Relaxed structures: AgIn2 with Al on 4 of 16 In sites

The cell and atoms relaxed within their starting symmetry. The learned potential PET-MAD chose the sites of any additives.

The crystal (Ag8Al4In12), relaxed in r2SCAN:
{"group": "P-1", "cell": {"a": 8.706, "b": 8.756, "c": 8.768, "alpha": 114.46, "beta": 100.41, "gamma": 113.39}, "sites": [["Ag", "2i", 0.0033, 0.2485, 0.7478], ["Ag", "2i", 0.2199, 0.2256, 0.0101], ["Ag", "2i", 0.236, 0.7343, 0.4988], ["Ag", "2i", 0.4961, 0.2535, 0.256], ["Al", "2i", 0.1286, 0.5477, 0.6722], ["Al", "2i", 0.3097, 0.4311, 0.3903], ["In", "2i", 0.0035, 0.1208, 0.3696], ["In", "2i", 0.1413, 0.8531, 0.9942], ["In", "2i", 0.2227, 0.5864, 0.1341], ["In", "2i", 0.3738, 0.0945, 0.4751], ["In", "2i", 0.3806, 0.4173, 0.795], ["In", "2i", 0.4559, 0.0925, 0.8687]]}
